Relaxed structures: amorphous SiO2/HfO2 with an oxide layer of 50% Li and 50% Ra

Each slab has the added oxide between SiO2 below and HfO2 above. Learned potentials melted, quenched and relaxed it. DFT then relaxed only its middle, for up to 12 steps.

A slab (Hf24Li4O102Ra4Si24), relaxed in r2SCAN:
158
Lattice="10.5 0 0 0 10.5 0 0 0 29" pbc="T T F"
O 7.506 3.908 5.323
O 5.923 6.235 5.513
O 10.264 2.8 5.601
Si 8.931 3.667 6.109
Si 6.281 4.722 6.085
O 3.517 6.931 6.142
O 1.143 0.468 6.231
O 2.437 2.69 6.237
O 4.933 3.802 6.157
O 5.306 8.948 6.155
O 4.754 1.205 6.449
O 9.44 5.187 6.419
Si 5.055 7.336 6.379
Si 0.943 2.064 6.516
O 1.452 8.335 6.637
Si 3.985 2.627 6.786
O 1.377 5.684 6.962
Si 2.263 7.018 7.145
Si 4.836 10.209 7.114
Si 1.723 9.815 7.216
O 8.547 2.899 7.492
O 3.308 9.922 7.541
O 6.855 5.044 7.574
Si 10.419 5.594 7.641
O 5.298 7.05 7.966
O 0.447 2.175 8.086
O 3.798 2.827 8.39
O 10.167 6.987 8.417
O 5.816 10.239 8.419
Si 6.586 6.3 8.558
O 7.691 7.498 8.623
O 1.031 9.946 8.637
Si 9.658 3 8.671
O 2.628 7.058 8.726
O 10.247 4.505 8.823
Si 9.05 7.594 9.493
O 9.509 9.117 9.832
Si 4.185 2.539 9.944
Si 5.969 0.136 9.978
O 5.546 1.716 10.027
O 6.293 5.779 10.037
Si 0.569 9.449 10.049
O 9.015 2.549 10.079
Si 2.289 6.908 10.274
O 2.955 1.712 10.644
O 4.742 9.776 10.64
O 4.545 3.921 10.736
O 1.463 5.568 10.677
O 1.366 8.199 10.702
O 7.296 10.46 10.794
O 0.682 0.228 11.028
O 8.933 6.94 10.97
Li 9.003 0.527 11.067
O 3.627 6.942 11.14
Si 5.83 4.794 11.216
Si 8.652 3.229 11.556
O 7.18 3.955 11.612
Si 2.064 0.832 11.68
O 9.881 4.257 11.84
Si 0.72 5.137 12.056
Si 4.46 9.759 12.217
O 2.825 10.022 12.319
O 5.37 5.669 12.543
Li 7.058 0.447 12.624
O 8.662 1.976 12.553
Si 9.165 7.201 12.608
Si 4.23 6.888 12.663
O 1.495 1.778 12.82
O 0.263 6.555 12.771
O 4.961 8.35 12.851
O 5.186 0.446 12.997
O 1.737 4.355 13.045
Li 1.626 7.91 13.074
O 9.212 8.724 13.147
O 8.311 6.309 13.566
Si 2.163 2.929 13.763
Li 7.006 5.133 13.775
O 3.102 6.871 13.777
O 3.719 2.645 14.027
O 7.226 0.564 14.625
Hf 8.583 1.959 14.717
O 7.774 3.833 14.819
O 10.04 0.454 14.981
Hf 4.968 1.126 14.957
O 1.31 2.816 15.14
Hf 8.653 9.249 15.171
O 3.161 0.432 15.48
Ra 10.245 5.441 15.495
O 6.984 8.492 15.85
O 5.568 2.698 15.889
Hf 1.236 0.846 16.009
O 10.063 8.128 16.059
Ra 3.61 8.14 16.303
O 8.624 2.338 16.619
Hf 7.059 3.697 16.851
Ra 3.307 3.646 16.987
O 8.664 10.04 17.224
O 5.382 0.012 17.257
O 5.583 5.075 17.336
O 1.994 5.998 17.252
O 1.481 9.76 17.373
O 8.598 5.015 17.489
O 1.177 1.811 17.701
Hf 6.83 9.086 17.803
Hf 10.137 8.902 18.009
O 5.374 7.721 18.338
O 6.503 2.509 18.482
O 8.316 7.81 18.547
O 3.532 1.946 18.982
Ra 9.191 2.028 19.038
Hf 2.06 0.537 19.137
Hf 5.331 1.021 19.075
Hf 5.398 5.94 19.087
Hf 8.908 6.031 19.141
O 0.229 7.282 19.088
Hf 1.648 5.907 19.158
O 0.109 4.715 19.575
O 3.571 5.163 19.551
O 3.617 9.96 19.646
O 0.171 10.162 19.605
O 6.873 10.184 19.567
O 7.145 5.146 19.7
O 1.847 0.861 21.302
O 5.348 0.865 21.302
O 8.849 0.86 21.303
O 1.846 6.109 21.286
O 5.344 6.113 21.285
O 8.85 6.109 21.289
O 1.847 3.579 21.487
O 5.349 3.584 21.489
O 8.851 3.579 21.485
O 1.847 8.834 21.493
O 5.349 8.838 21.497
O 8.847 8.834 21.493
Hf 0.1 4.696 21.768
Hf 3.597 4.695 21.767
Hf 7.101 4.695 21.766
Hf 0.098 9.948 21.785
Hf 3.598 9.948 21.784
Hf 7.099 9.949 21.787
Hf 1.848 2.111 22.884
Hf 5.349 2.113 22.884
Hf 8.85 2.113 22.884
Hf 1.847 7.355 22.875
Hf 5.347 7.356 22.875
Hf 8.847 7.357 22.877
O 0.101 6.059 23.245
O 3.596 6.058 23.243
O 7.096 6.061 23.239
O 0.101 0.814 23.261
O 3.599 0.814 23.26
O 7.099 0.816 23.261
O 0.098 3.258 23.303
O 3.597 3.256 23.3
O 7.101 3.258 23.299
O 0.096 8.501 23.306
O 3.596 8.499 23.305
O 7.098 8.501 23.308

A slab (Hf24Li4O102Ra4Si24), relaxed in r2SCAN:
158
Lattice="10.5 0 0 0 10.5 0 0 0 29" pbc="T T F"
O 0.204 5.249 5.454
O 2.096 7.242 5.588
O 9.776 2.42 5.709
O 10 7.893 5.81
O 7.37 8.236 5.793
O 7.091 1.838 5.855
O 4.869 7.239 5.923
O 8.949 10.359 5.918
Si 0.604 6.722 6.075
Si 8.625 1.405 6.341
Si 10.411 3.842 6.291
Si 3.409 7.758 6.432
Si 8.78 8.806 6.391
O 4.255 3.054 6.459
O 3.461 9.398 6.457
Si 6.324 7.329 6.645
Si 5.748 2.313 6.742
O 7.015 5.874 6.834
O 1.421 3.504 6.874
O 9.135 4.276 7.204
O 5.224 0.851 7.263
Si 2.862 2.906 7.381
Si 3.783 0.12 7.488
O 2.651 1.291 7.45
O 6.499 3.457 7.614
Si 7.624 4.631 7.658
O 0.657 6.54 7.692
O 3.221 7.095 7.91
O 8.755 1.414 7.984
O 8.639 8.682 8.04
O 6.136 8.044 8.109
Si 1.826 6.92 8.734
O 3.176 3.6 8.839
O 3.758 9.966 8.949
Si 7.291 8.768 8.999
O 7.843 4.937 9.222
O 7.026 10.352 9.247
O 1.527 8.45 9.341
Si 8.03 1.103 9.434
O 7.213 2.382 9.932
O 2.299 5.952 9.905
Li 10.458 9.704 9.924
Si 2.593 9.534 9.972
Si 2.559 4.08 10.317
O 7.677 7.86 10.268
O 1.584 0.246 10.372
Si 7.481 3.903 10.43
O 0.895 4.113 10.419
O 9.039 0.573 10.614
O 9.886 6.291 10.876
O 2.796 2.526 11.001
O 8.877 3.828 11.25
O 6.213 4.469 11.2
Li 3.505 6.701 11.209
O 3.302 8.911 11.3
Si 10.244 4.75 11.354
Si 8.839 7.451 11.356
O 3.633 4.763 11.452
O 9.697 8.858 11.541
Si 1.812 1.419 11.576
O 0.473 2.034 12.094
Si 8.888 10.228 12.074
Si 5.022 4.657 12.304
O 7.378 9.821 12.445
O 8.208 7.053 12.737
O 2.445 0.476 12.766
Si 3.465 9.719 12.77
O 0.001 4.526 12.922
O 4.933 10.332 12.93
O 5.206 6.116 12.994
O 7.563 2.227 13.106
O 9.603 0.376 13.325
Hf 9.519 2.597 13.343
O 5.216 3.478 13.405
Si 6.296 9.826 13.687
Li 1.304 5.22 13.918
O 3.053 8.654 13.886
Si 6.703 3.212 14.056
O 7.589 4.582 14.05
O 5.97 8.289 14.163
Hf 7.115 6.493 14.296
O 3.027 5.475 14.564
Hf 4.14 7.087 14.749
O 6.643 0.1 15.025
O 9.635 2.389 15.257
Ra 0.448 9.687 15.416
O 6.618 2.792 15.617
O 0.58 5.566 15.572
O 8.404 7.039 15.74
O 5.686 6.282 15.78
Li 5.595 1.239 16.065
O 3.088 7.307 16.421
O 3.01 3.392 16.487
Hf 2.36 5.346 16.473
Hf 8.324 2.11 16.801
Hf 9.649 5.971 16.804
O 9.092 0.267 17.091
O 8.714 4.153 17.334
Ra 7.002 9.078 17.262
O 0.136 7.633 17.474
O 4.011 0.572 17.654
O 1.05 0.722 17.702
O 6.587 1.344 17.703
Hf 2.61 1.916 17.704
Ra 5.814 4.401 17.771
O 0.902 4.56 18.009
O 3.464 5.55 18.368
O 9.064 2.213 18.851
Hf 9.995 0.395 18.975
O 9.053 6.035 18.985
Ra 3.279 8.361 19.014
O 3.524 2.757 19.237
Hf 9.78 4.048 19.219
O 8.845 9.251 19.203
Hf 5.319 1.142 19.265
Hf 10.108 7.757 19.397
Hf 2.359 4.486 19.568
O 0.868 9.479 19.816
O 5.809 9.79 19.753
O 6.218 2.734 19.941
O 0.925 2.927 19.867
O 1.16 6.213 19.949
O 4.764 0.927 21.491
O 10.016 0.928 21.49
O 4.764 4.427 21.492
O 10.015 4.426 21.487
O 4.765 7.926 21.488
O 10.014 7.932 21.489
O 2.043 0.931 21.684
O 7.293 0.924 21.689
O 2.043 4.43 21.686
O 7.291 4.423 21.686
O 2.042 7.932 21.681
O 7.292 7.928 21.687
Hf 0.929 2.68 21.972
Hf 6.178 2.674 21.976
Hf 0.929 6.181 21.969
Hf 6.178 6.175 21.974
Hf 0.926 9.681 21.97
Hf 6.178 9.676 21.975
Hf 3.512 0.928 23.076
Hf 8.766 0.926 23.077
Hf 3.515 4.429 23.077
Hf 8.765 4.425 23.073
Hf 3.512 7.929 23.072
Hf 8.765 7.928 23.075
O 4.809 2.676 23.449
O 10.06 2.679 23.445
O 4.811 6.18 23.448
O 10.061 6.18 23.442
O 4.803 9.676 23.443
O 10.056 9.681 23.445
O 2.367 2.68 23.501
O 7.618 2.677 23.503
O 2.369 6.181 23.496
O 7.62 6.175 23.498
O 2.362 9.68 23.5
O 7.614 9.677 23.508

A slab (Hf24Li4O102Ra4Si24), relaxed in r2SCAN:
158
Lattice="10.5 0 0 0 10.5 0 0 0 29" pbc="T T F"
O 7.592 0.254 5.391
O 5.003 0.852 5.382
O 8.409 8.034 5.396
O 10.147 10.115 5.617
O 2.281 0.068 5.668
O 4.732 4.597 5.831
O 7.334 5.437 5.769
O 6.743 2.852 5.937
Si 8.635 9.6 5.919
Si 6.46 1.243 6.051
O 3.147 2.494 6.135
O 2.041 4.934 6.105
Si 3.574 0.929 6.18
O 9.927 5.965 6.202
Si 8.407 6.592 6.227
Si 6.264 4.363 6.386
Si 3.355 4.049 6.52
Si 0.918 10.482 6.566
Si 0.693 5.272 6.973
O 0.814 1.424 7.288
O 8.428 9.501 7.528
O 6.341 0.931 7.644
O 0.218 3.897 7.637
O 3.861 0.274 7.655
O 7.872 6.981 7.719
O 5.873 8.886 7.835
O 0.94 9.397 7.77
O 6.105 4.55 8.018
O 3.555 4.084 8.145
O 1.153 6.205 8.2
Si 7.405 8.448 8.223
Si 5.293 10.36 8.296
Si 0.314 2.493 8.378
O 9.287 2.164 8.771
Si 4.897 4.13 9.059
O 3.102 7.959 9.147
Si 1.689 8.918 9.204
O 4.802 5.679 9.709
O 1.179 2.76 9.779
Li 7.235 5.423 9.83
Si 0.93 6.242 9.798
O 7.62 8.482 9.794
O 5.263 0.115 9.884
Li 2.697 1.304 10.037
O 0.65 7.84 10.007
Si 8.4 2.429 10.144
O 7.376 3.612 10.073
Si 3.63 6.733 10.143
O 1.9 10.177 10.135
O 4.718 3.024 10.199
O 10.414 5.114 10.395
O 2.336 5.791 10.436
O 7.743 0.967 10.529
Si 0.384 3.635 11.006
Si 6.336 0.417 11.105
O 9.565 2.756 11.296
Si 7.508 8.264 11.406
O 6.901 6.708 11.452
O 4.024 7.328 11.57
Si 5.096 3.049 11.823
O 6.505 9.502 11.886
O 5.741 1.579 12.077
O 8.829 8.351 12.241
O 1.256 3.791 12.331
O 5.904 4.352 12.295
O 3.675 3.051 12.571
Ra 0.802 9.408 12.635
Si 6.577 5.764 12.795
Li 9.269 6.694 12.995
Si 3.888 6.928 13.153
Si 2.555 3.969 13.326
O 3.084 5.515 13.421
O 0.515 6.928 13.503
O 5.436 6.616 13.616
O 7.874 5.601 13.66
O 3.289 8.263 13.78
O 2.129 0.252 14.699
O 2.271 3.379 14.795
Si 0.413 6.931 15.088
O 9.463 7.66 15.544
Ra 6.813 8.476 15.577
Hf 3.185 9.191 15.619
O 1.378 8.096 15.822
Hf 1.598 1.697 15.9
Ra 8.733 4.217 15.883
O 0.61 5.563 15.888
O 10.215 2.071 16.035
Li 2.388 5.11 16.01
O 4.379 7.628 16.106
O 4.77 10.423 16.085
O 0.576 10.473 16.963
Hf 10.245 8.725 17.113
O 2.805 1.717 17.562
O 3.257 5.548 17.652
O 8.563 9.672 17.703
O 8.104 2.302 17.796
O 3.1 9.302 17.766
O 5.302 2.463 17.916
O 8.613 5.827 17.887
Hf 4.581 0.484 18.003
Hf 9.754 1.229 18.091
Hf 4.264 7.363 18.073
O 5.716 5.996 18.338
O 5.804 8.798 18.296
O 0.444 2.813 18.531
Hf 4.548 4.213 18.517
O 0.558 8.105 18.767
Ra 0.653 5.46 19.102
O 6.056 0.55 19.416
Hf 7.468 5.697 19.419
Hf 7.384 9.432 19.413
O 0.725 0.437 19.535
Hf 1.981 2.043 19.481
Hf 7.051 2.361 19.464
Hf 1.976 9.294 19.505
O 3.141 3.768 19.842
O 6.017 4.075 19.839
O 3.343 0.468 19.852
O 8.542 0.677 19.887
O 3.264 7.683 19.871
O 8.542 4.024 19.999
O 8.164 7.598 19.951
O 2.034 2.29 21.581
O 7.282 2.293 21.592
O 2.031 5.794 21.585
O 7.278 5.795 21.598
O 2.029 9.285 21.581
O 7.277 9.289 21.594
O 4.562 2.289 21.782
O 9.81 2.291 21.786
O 4.561 5.789 21.779
O 9.807 5.791 21.786
O 4.558 9.287 21.787
O 9.806 9.286 21.79
Hf 3.449 0.537 22.064
Hf 8.697 0.538 22.076
Hf 3.447 4.038 22.064
Hf 8.695 4.039 22.079
Hf 3.444 7.537 22.067
Hf 8.691 7.539 22.08
Hf 0.787 2.287 23.169
Hf 6.032 2.287 23.176
Hf 0.782 5.787 23.172
Hf 6.027 5.788 23.179
Hf 0.785 9.285 23.171
Hf 6.031 9.287 23.179
O 2.08 0.535 23.535
O 7.327 0.54 23.547
O 2.08 4.034 23.538
O 2.08 7.54 23.545
O 4.885 0.539 23.598
O 10.14 0.539 23.599
O 4.884 4.041 23.596
O 7.327 4.035 23.553
O 10.139 4.041 23.6
O 4.883 7.535 23.598
O 7.327 7.543 23.559
O 10.138 7.535 23.603

A slab (Hf24Li4O102Ra4Si24), relaxed in r2SCAN:
158
Lattice="10.5 0 0 0 10.5 0 0 0 29" pbc="T T F"
O 1.678 7.81 5.312
O 2.26 10.498 5.545
O 1.025 2.388 5.754
O 1.518 5.007 5.81
O 9.948 6.637 5.777
O 4.038 8.484 5.964
O 7.526 5.428 6.083
Si 1.042 6.544 6.093
Si 2.509 8.99 6.07
Si 2.102 1.363 6.42
O 3.497 2.172 6.41
O 5.216 6.1 6.444
O 5.747 3.474 6.484
Si 0.705 3.779 6.529
O 9.637 4.157 6.503
O 5.687 0.768 6.57
Si 9.001 5.64 6.631
Si 6.244 4.941 6.93
Si 4.978 2.168 7.024
Si 4.938 7.596 6.972
O 6.199 8.6 7.245
O 2.074 9.091 7.622
O 1.365 6.654 7.692
Si 6.011 10.142 7.711
O 1.629 1.094 7.968
O 0.963 3.523 8.132
O 8.922 6.267 8.123
O 4.189 7.248 8.341
O 7.383 0.137 8.379
O 9.574 1.588 8.428
O 6.573 4.87 8.537
Si 1.471 7.997 8.618
O 4.911 2.234 8.667
O 4.709 10.22 8.737
Si 0.591 2.062 8.772
O 10.448 8.305 9.045
Si 8.236 1.189 9.247
Si 9.524 7.026 9.387
O 7.497 2.583 9.504
Si 4.442 1.318 9.944
Si 7.013 4.062 9.882
Si 3.801 6.843 9.866
O 2.402 7.745 9.933
Li 3.714 9.305 9.966
O 10.467 5.968 10.211
O 3.641 5.314 10.251
O 0.739 1.907 10.358
O 8.367 7.621 10.362
O 8.623 0.371 10.581
O 8.295 4.693 10.638
O 3.743 2.688 10.696
O 5.823 1.021 10.815
O 3.329 0.347 10.858
O 4.806 7.645 10.871
O 5.869 4.159 10.996
Si 4.244 4.115 11.26
Si 9.67 5.125 11.343
Si 0.503 2.289 11.904
O 10.464 3.828 11.872
Si 8.389 7.605 11.977
Si 8.706 0.243 12.154
Si 5.801 0.552 12.343
O 9.274 6.295 12.448
Si 5.378 7.887 12.401
Si 3.007 0.716 12.463
O 8.845 9.13 12.529
O 5.634 9.476 12.503
O 9.885 1.278 12.628
O 1.919 1.995 12.636
O 6.918 7.302 12.565
O 3.936 4.387 12.794
O 7.343 0.828 12.918
O 4.521 1.248 13.085
O 2.498 10.03 13.337
O 4.509 7.322 13.568
Li 4.655 5.58 14.012
O 0.04 3.919 14.524
O 0.026 7.401 14.675
Ra 8.281 2.824 14.967
Ra 2.731 3.314 15.025
Ra 2.536 8.151 15.175
Hf 10.373 5.642 15.429
Ra 8.391 8.648 15.434
Li 6.657 5.97 15.83
O 4.962 5.372 15.881
O 8.411 5.504 15.919
O 1.722 5.449 16.108
O 8.488 0.648 16.254
O 6.798 6.836 17.57
O 10.122 4.067 17.736
O 10.293 6.53 17.67
O 3.41 9.204 17.688
O 10.072 9.152 17.665
O 3.331 4.065 17.8
O 6.769 4.202 17.779
Hf 4.938 5.53 17.841
O 3.182 6.604 17.852
O 6.65 9.699 17.863
Hf 8.461 5.528 18.026
Hf 8.885 0.218 18.109
Hf 1.553 5.371 18.11
Hf 4.785 0.022 18.23
O 3.079 1.277 18.178
Li 1.598 0.071 18.353
O 0.126 1.233 18.498
O 5.298 1.754 19.167
O 8.259 1.837 19.179
Hf 3.422 2.835 19.322
Hf 10.108 2.896 19.336
Hf 3.174 8.003 19.343
Hf 10.298 8.032 19.306
Hf 6.775 8.126 19.257
Hf 6.743 3.094 19.423
O 5.065 7.018 19.427
O 8.479 6.971 19.475
O 1.449 6.773 19.614
O 1.509 3.849 19.703
O 4.974 4.242 19.813
O 8.491 4.298 19.829
O 1.497 9.329 19.81
O 8.517 9.473 19.817
O 4.881 9.502 19.866
O 3.233 3.012 21.487
O 6.736 3.012 21.489
O 10.236 3.014 21.491
O 3.235 8.262 21.476
O 6.733 8.265 21.477
O 10.236 8.267 21.475
O 3.234 0.288 21.671
O 6.735 0.289 21.674
O 10.235 0.293 21.672
O 3.235 5.536 21.682
O 6.736 5.537 21.68
O 10.236 5.539 21.671
Hf 1.484 4.422 21.971
Hf 4.985 4.422 21.972
Hf 8.486 4.421 21.973
Hf 1.484 9.674 21.958
Hf 4.984 9.672 21.957
Hf 8.485 9.675 21.957
Hf 3.235 1.754 23.067
Hf 6.735 1.754 23.069
Hf 10.235 1.755 23.07
Hf 3.235 7.011 23.063
Hf 6.736 7.011 23.063
Hf 10.236 7.009 23.058
O 1.486 3.048 23.443
O 4.984 3.048 23.442
O 8.484 3.047 23.445
O 1.484 8.3 23.429
O 4.983 8.301 23.43
O 8.482 8.3 23.426
O 1.485 0.605 23.489
O 4.983 0.606 23.487
O 8.485 0.605 23.491
O 1.48 5.86 23.493
O 4.986 5.861 23.496
O 8.489 5.862 23.493

A slab (Hf24Li4O102Ra4Si24), relaxed in r2SCAN:
158
Lattice="10.5 0 0 0 10.5 0 0 0 29" pbc="T T F"
O 0.426 2.668 5.301
O 3.056 2.138 5.423
O 5.72 2.302 5.366
O 8.345 2.953 5.454
O 6.562 4.777 5.932
Si 6.883 3.196 6.061
Si 4.426 1.811 6.214
Si 9.728 3.36 6.162
Si 1.737 2.535 6.257
O 10.031 4.957 6.287
O 4.343 6.039 6.256
O 3.531 8.483 6.334
O 1.696 6.511 6.435
O 4.562 0.267 6.591
Si 3.181 6.99 6.836
O 1.871 3.975 7.025
Si 5.746 5.693 6.981
Si 0.891 5.282 7.127
O 1.403 1.349 7.333
O 6.633 6.939 7.469
Si 4.098 9.515 7.457
O 4.299 2.592 7.637
O 6.863 2.815 7.656
O 9.836 2.84 7.716
O 9.449 0.381 8.191
Si 0.095 1.511 8.289
O 5.412 4.876 8.342
O 5.341 8.984 8.346
Si 5.512 3.273 8.456
O 3.284 7.019 8.471
O 7.892 8.933 8.518
O 2.936 9.624 8.609
O 0.522 5.616 8.665
Si 6.588 8.017 8.673
Li 9.304 4.42 9.017
Si 8.517 10.177 9.303
Si 2.901 8.263 9.537
O 0.553 1.617 9.844
O 7.97 5.087 9.824
O 5.525 2.762 9.928
O 7.418 0.68 9.988
O 1.479 7.693 10.039
O 6.413 7.263 10.089
Si 0.997 6.146 10.161
O 9.449 9.619 10.489
O 2.086 5.033 10.609
Si 7.128 5.94 10.82
O 3.668 8.629 10.937
O 10.254 6.259 11.143
O 2.618 0.524 11.198
Si 1.223 1.339 11.324
Si 5.486 3.429 11.391
O 5.336 0.049 11.505
Si 6.773 0.786 11.498
O 5.996 4.951 11.543
O 3.933 3.414 11.746
Si 3.805 10.049 11.798
Si 2.465 4.097 11.932
O 1.434 2.798 11.989
O 6.495 2.306 12.108
O 7.892 6.641 12.102
Si 9.42 9.903 12.084
O 0.171 0.48 12.306
O 7.931 0.048 12.426
Si 9.475 6.782 12.484
O 9.689 8.456 12.775
Li 3.41 6.555 12.942
O 2.418 5.021 13.194
O 3.593 9.859 13.373
O 9.939 6.039 13.774
O 3.867 1.875 14.211
O 4.36 7.15 14.278
Li 0.545 0.418 14.54
Si 3.697 0.377 14.743
Li 9.209 4.763 15.014
Ra 6.779 8.288 15.025
Ra 6.306 2.824 15.084
O 9.444 10.409 15.285
Ra 2.128 3.441 15.374
O 2.236 0.22 15.509
O 9.023 2.844 15.541
O 5.048 10.471 15.59
Si 4.148 6.394 15.655
Ra 0.267 7.858 15.676
O 4.907 4.929 15.782
O 8.566 6.144 16.135
O 2.581 6.169 16.194
Hf 9.174 1.293 16.675
O 5.035 7.139 16.822
O 0.612 1.988 17.226
O 7.068 1.451 17.269
O 3.777 1.578 17.516
O 6.934 9.276 17.482
O 7.069 4.125 17.641
O 0.3 9.849 17.64
Hf 5.421 0.172 17.721
O 3.582 9.54 17.698
Hf 2.016 0.465 17.768
O 3.572 4.139 17.802
O 0.23 4.743 17.795
Hf 5.373 5.358 17.915
Hf 8.671 5.544 17.963
Hf 2.124 5.569 18.206
O 1.582 7.422 18.628
O 9.267 7.381 18.575
O 6.911 6.463 18.739
O 9.062 1.867 18.83
O 3.892 6.39 19.008
Hf 7.217 2.734 19.132
Hf 0.215 3.03 19.11
Hf 3.526 8.319 19.242
Hf 7.325 8.366 19.166
Hf 0.102 8.727 19.249
O 5.518 1.548 19.347
Hf 3.78 2.751 19.256
O 1.925 1.79 19.362
O 5.411 9.266 19.599
O 5.426 4.127 19.682
O 8.894 4.235 19.687
O 1.959 9.651 19.738
O 1.892 4.312 19.776
O 8.838 9.597 19.779
O 0.16 3.055 21.373
O 3.662 3.055 21.37
O 7.17 3.053 21.374
O 0.16 8.306 21.363
O 3.661 8.307 21.363
O 7.165 8.302 21.365
O 0.16 0.333 21.557
O 3.664 0.333 21.559
O 7.163 0.33 21.555
O 0.158 5.58 21.565
O 3.659 5.58 21.567
O 7.162 5.579 21.566
Hf 1.91 9.719 21.843
Hf 5.412 9.716 21.847
Hf 8.911 9.713 21.843
Hf 1.907 4.466 21.856
Hf 5.41 4.467 21.857
Hf 8.91 4.462 21.86
Hf 0.159 7.054 22.949
Hf 3.658 7.055 22.95
Hf 0.16 1.798 22.953
Hf 3.663 1.802 22.952
Hf 7.163 1.795 22.953
Hf 7.161 7.052 22.952
O 1.912 3.093 23.327
O 5.41 3.094 23.327
O 8.911 3.09 23.335
O 1.907 8.346 23.316
O 5.407 8.348 23.322
O 8.91 8.345 23.321
O 8.909 0.646 23.373
O 1.91 0.652 23.372
O 5.415 0.651 23.375
O 1.907 5.905 23.38
O 5.41 5.907 23.379
O 8.908 5.903 23.383

A slab (Hf24Li4O102Ra4Si24), relaxed in r2SCAN:
158
Lattice="10.5 0 0 0 10.5 0 0 0 29" pbc="T T F"
O 8.34 2.939 5.261
O 9.342 5.638 5.5
O 2.795 9.296 5.691
O 4.373 0.968 5.849
O 0.24 7.899 5.824
O 0.444 3.66 5.859
Si 9.357 4.074 5.947
O 2.63 5.498 5.965
O 7.881 7.636 6.221
O 5.598 9.187 6.271
O 5.832 3.13 6.389
Si 9.432 7.019 6.368
Si 4.148 9.952 6.396
O 2.979 3.093 6.465
Si 1.805 4.212 6.59
O 5.072 6.774 6.558
Si 1.552 8.604 6.564
Si 4.413 2.364 6.697
Si 7.42 2.819 6.669
Si 6.339 7.835 6.835
Si 3.541 6.37 7.013
O 8.438 3.956 7.345
O 2.469 7.542 7.428
O 0.802 9.751 7.427
O 7.462 1.465 7.602
O 9.897 6.681 7.908
O 1.189 4.68 8.047
O 3.784 10.035 7.989
O 4.423 2.023 8.285
O 3.766 5.393 8.288
O 6.7 7.83 8.413
Si 0.62 0.262 8.666
O 9.77 1.144 8.653
O 1.883 1.278 8.667
Si 3.447 0.871 8.85
Si 0.252 5.694 8.908
Si 8.202 1.289 9.057
Li 2.391 7.882 9.52
O 7.722 10.301 9.54
Si 4.568 5.029 9.722
Si 5.606 7.78 9.691
O 4.095 8.16 9.771
O 5.372 3.732 10.036
O 5.714 6.2 10.017
O 1.053 6.599 10.05
O 0.774 9.87 10.041
O 9.926 4.902 10.099
O 3.823 0.636 10.397
O 8.132 2.226 10.366
O 3.397 5.288 10.849
O 6.249 8.632 10.964
Si 7.53 9.611 10.991
Si 0.329 5.679 11.265
O 8.739 8.604 11.346
O 2.737 2.789 11.465
Si 0.669 10.309 11.617
O 9.989 0.887 11.786
Si 3.311 1.325 11.774
Ra 7.193 4.834 11.8
Si 8.499 1.585 11.88
Si 2.83 4.306 11.998
O 7.477 0.302 12.084
O 2.041 0.387 12.216
O 1.269 4.783 12.156
O 9.858 6.497 12.22
Li 4.622 8.419 12.184
O 0.453 8.963 12.524
Si 9.583 8.052 12.612
O 4.441 1.348 12.902
O 8.362 2.726 12.928
O 3.579 4.457 13.397
O 4.774 7.076 13.715
O 4.776 9.531 13.891
O 9.008 8.096 14.069
Si 4.5 0.597 14.383
O 7.156 5.671 14.406
Si 5.175 8.231 14.809
Hf 3.604 5.813 14.868
O 3.079 0.678 15.108
O 1.742 6.21 15.195
O 5.718 1.058 15.323
Ra 7.477 3.224 15.397
O 6.645 8.386 15.422
Ra 0.751 9.844 15.405
Hf 8.14 6.841 15.529
Li 7.254 10.289 15.687
O 9.417 5.24 15.908
O 4.081 7.871 15.998
O 9.041 0.862 16.105
O 4.29 4.824 16.383
O 9.856 7.842 16.645
Hf 0.613 5.653 16.777
Ra 3.717 1.678 17.449
O 1.787 4.172 17.484
O 7.517 6.695 17.733
O 2.322 9.788 17.793
O 2.249 6.74 17.902
Hf 8.987 1.162 18.011
O 7.923 2.84 17.978
Hf 3.698 8.331 17.995
O 8.1 9.839 18.203
Hf 3.554 5.049 18.281
Hf 9.06 7.935 18.435
O 5.235 9.41 18.414
O 0.3 1.07 18.706
O 10.223 6.132 18.682
O 4.68 6.712 18.844
O 5.296 4.233 18.991
O 5.603 1.361 19.288
Hf 6.548 6.303 19.474
Hf 6.76 2.98 19.589
O 0.078 8.547 19.621
Hf 1.457 10.191 19.593
Hf 6.609 10.158 19.606
Hf 1.28 6.765 19.728
Li 1.393 2.81 19.857
O 2.466 5.008 20.041
O 7.542 8.096 20.027
O 2.664 8.348 20.025
O 2.59 1.222 20.108
O 8.005 1.227 20.081
O 7.699 4.802 20.108
O 1.351 3.035 21.738
O 6.603 3.034 21.729
O 1.353 6.534 21.74
O 6.604 6.534 21.729
O 1.351 10.036 21.739
O 6.602 10.036 21.729
O 3.877 3.03 21.934
O 9.13 3.031 21.929
O 3.878 6.529 21.932
O 9.131 6.532 21.927
O 3.877 10.03 21.934
O 9.129 10.03 21.93
Hf 2.764 1.281 22.226
Hf 8.016 1.281 22.214
Hf 2.764 4.78 22.225
Hf 8.016 4.781 22.213
Hf 2.765 8.28 22.224
Hf 8.017 8.28 22.213
Hf 0.099 3.03 23.322
Hf 5.353 3.029 23.316
Hf 0.099 6.53 23.321
Hf 5.353 6.529 23.315
Hf 0.099 10.029 23.322
Hf 5.353 10.029 23.316
O 1.394 1.284 23.698
O 4.207 1.279 23.747
O 6.646 1.283 23.686
O 9.453 1.28 23.742
O 1.393 4.78 23.697
O 4.206 4.78 23.747
O 6.646 4.782 23.684
O 9.452 4.781 23.743
O 1.394 8.283 23.695
O 4.206 8.279 23.747
O 6.645 8.282 23.683
O 9.452 8.279 23.744
